Relaxed crystal structures

Ni4Ta2O9 (P-3c1), relaxed in HSE06:
{"group": "P-3c1", "cell": {"a": 5.096, "c": 14.093}, "sites": [["Ta", "4c", 0, 0, 0.3566], ["Ni", "4d", "1/3", "2/3", 0.0115], ["Ni", "4d", "1/3", "2/3", 0.3138], ["O", "6f", 0.2901, 0, 0.25], ["O", "12g", 0.3457, 0.3233, 0.0842]]}

SrTa2O6 (R32), relaxed in HSE06:
{"group": "R32", "cell": {"a": 5.576, "c": 13.662}, "sites": [["Sr", "3a", 0, 0, 0], ["Ta", "6c", 0, 0, 0.25], ["O", "9d", 0.5226, 0, 0], ["O", "9e", 0.485, 0, 0.5]]}

BaTa2O6 (Fm-3m), relaxed in HSE06:
{"group": "Fm-3m", "cell": {"a": 7.96}, "sites": [["Ba", "4a", 0, 0, 0], ["Ta", "8c", 0.25, 0.25, 0.25], ["O", "24d", 0, 0.25, 0.25]]}

SrTa2O6 (I4/mmm), relaxed in HSE06:
{"group": "I4/mmm", "cell": {"a": 11.155, "c": 7.908}, "sites": [["Sr", "8i", 0.2504, 0, 0], ["Ta", "4e", 0, 0, 0.2601], ["Ta", "8f", 0.25, 0.25, 0.25], ["Ta", "4d", 0, 0.5, 0.25], ["O", "2a", 0, 0, 0], ["O", "2b", 0, 0, 0.5], ["O", "8h", 0.2465, 0.2465, 0], ["O", "4c", 0, 0.5, 0], ["O", "16m", 0.1247, 0.1247, 0.2323], ["O", "16k", 0.1251, 0.6251, 0.25]]}

SrTa2O6 (Fm-3m), relaxed in HSE06:
{"group": "Fm-3m", "cell": {"a": 15.793}, "sites": [["Sr", "32f", 0.1254, 0.1254, 0.1254], ["Ta", "4a", 0, 0, 0], ["Ta", "4b", 0.5, 0.5, 0.5], ["Ta", "24e", 0.2602, 0, 0], ["Ta", "24d", 0, 0.25, 0.25], ["Ta", "8c", 0.25, 0.25, 0.25], ["O", "24e", 0.1245, 0, 0], ["O", "24e", 0.3764, 0, 0], ["O", "96j", 0, 0.1246, 0.2429], ["O", "48g", 0.1249, 0.25, 0.25]]}

BaTa2O6 (Fm-3m), relaxed in HSE06:
{"group": "Fm-3m", "cell": {"a": 15.939}, "sites": [["Ba", "32f", 0.1257, 0.1257, 0.1257], ["Ta", "4a", 0, 0, 0], ["Ta", "4b", 0.5, 0.5, 0.5], ["Ta", "24e", 0.262, 0, 0], ["Ta", "24d", 0, 0.25, 0.25], ["Ta", "8c", 0.25, 0.25, 0.25], ["O", "24e", 0.1245, 0, 0], ["O", "24e", 0.3771, 0, 0], ["O", "96j", 0, 0.1247, 0.246], ["O", "48g", 0.125, 0.25, 0.25]]}

SrTa2O6 (I4/mmm), relaxed in r2SCAN:
{"group": "I4/mmm", "cell": {"a": 11.173, "c": 7.921}, "sites": [["Sr", "8i", 0.2508, 0, 0], ["Ta", "4e", 0, 0, 0.2599], ["Ta", "8f", 0.25, 0.25, 0.25], ["Ta", "4d", 0, 0.5, 0.25], ["O", "2a", 0, 0, 0], ["O", "2b", 0, 0, 0.5], ["O", "8h", 0.2467, 0.2467, 0], ["O", "4c", 0, 0.5, 0], ["O", "16m", 0.1247, 0.1247, 0.2321], ["O", "16k", 0.1251, 0.6251, 0.25]]}

SrTa2O6 (P4/m), relaxed in HSE06:
{"group": "P4/m", "cell": {"a": 12.459, "c": 3.91}, "sites": [["Sr", "1a", 0, 0, 0], ["Sr", "4j", 0.1869, 0.6581, 0], ["Ta", "2f", 0, 0.5, 0.5], ["Ta", "4k", 0.0804, 0.2109, 0.5], ["Ta", "4k", 0.4247, 0.7055, 0.5], ["O", "4k", 0.3416, 0.0051, 0.5], ["O", "4k", 0.1576, 0.5078, 0.5], ["O", "4k", 0.1367, 0.0613, 0.5], ["O", "4k", 0.3544, 0.5675, 0.5], ["O", "4k", 0.2724, 0.7725, 0.5], ["O", "2e", 0, 0.5, 0], ["O", "4j", 0.086, 0.2011, 0], ["O", "4j", 0.4132, 0.7122, 0]]}

SrTa2O6 (P-31m), relaxed in HSE06:
{"group": "P-31m", "cell": {"a": 5.309, "c": 5.337}, "sites": [["Sr", "1a", 0, 0, 0], ["Ta", "2d", "1/3", "2/3", 0.5], ["O", "6k", 0.3819, 0, 0.2955]]}
